Relaxed structures: CaI2 on BiTeBr

In the stack, the two sheets are strained by up to about 3% to share a cell.

The stack (Bi13Br13Ca12I24Te13), relaxed in r2SCAN+rVV10:
75
Lattice="15.4784 0 0 7.7392 13.4047 0 0 0 24.777" pbc="T T F"
Te 2.382 0.688 7.006
Te 13.692 1.718 7.006
Te 9.525 2.749 7.006
Te 5.359 3.781 7.006
Te 16.67 4.811 7.006
Te 12.502 5.841 7.006
Te 8.336 6.874 7.006
Te 19.647 7.907 7.006
Te 15.478 8.937 7.005
Te 11.311 9.968 7.006
Te 7.144 10.998 7.007
Te 18.455 12.03 7.006
Te 14.286 13.062 7.006
Bi 17.264 7.217 8.748
Bi 13.097 8.251 8.749
Bi 0 0 8.753
Bi 11.313 1.032 8.754
Bi 7.145 2.061 8.754
Bi 2.976 3.091 8.752
Bi 14.288 4.125 8.751
Bi 10.12 5.157 8.754
Bi 5.952 6.185 8.753
Bi 8.928 9.281 8.753
Bi 20.242 10.311 8.751
Bi 16.076 11.342 8.75
Bi 11.906 12.373 8.752
Br 8.924 0.344 10.579
Br 4.763 1.374 10.583
Br 16.082 2.405 10.577
Br 11.912 3.434 10.579
Br 7.741 4.47 10.584
Br 3.578 5.507 10.565
Br 14.889 6.526 10.55
Br 10.716 7.554 10.576
Br 6.546 8.599 10.579
Br 17.853 9.631 10.555
Br 13.685 10.648 10.563
Br 9.523 11.684 10.585
Br 20.835 12.721 10.583
I 2.889 0.171 14.214
I 10.634 0.17 14.218
I 6.761 2.403 14.213
I 14.492 2.404 14.22
I 2.884 4.631 14.232
I 10.625 4.642 14.217
I 6.759 6.867 14.218
I 14.494 6.877 14.246
I 10.629 9.114 14.221
I 18.374 9.1 14.241
I 6.762 11.338 14.214
I 14.506 11.346 14.233
Ca 0.31 0.17 15.998
Ca 8.05 0.171 15.999
Ca 4.18 2.403 15.999
Ca 11.919 2.404 15.999
Ca 8.049 4.638 15.998
Ca 15.788 4.637 16.001
Ca 4.181 6.872 16.001
Ca 11.918 6.873 16
Ca 8.049 9.107 15.998
Ca 15.788 9.107 16.002
Ca 11.918 11.341 15.999
Ca 19.659 11.341 16
I 5.469 0.17 17.784
I 13.209 0.17 17.784
I 1.6 2.403 17.784
I 9.339 2.404 17.784
I 5.47 4.638 17.784
I 13.208 4.638 17.784
I 9.339 6.873 17.784
I 17.078 6.872 17.785
I 5.47 9.106 17.784
I 13.208 9.107 17.785
I 9.339 11.341 17.784
I 17.079 11.341 17.784
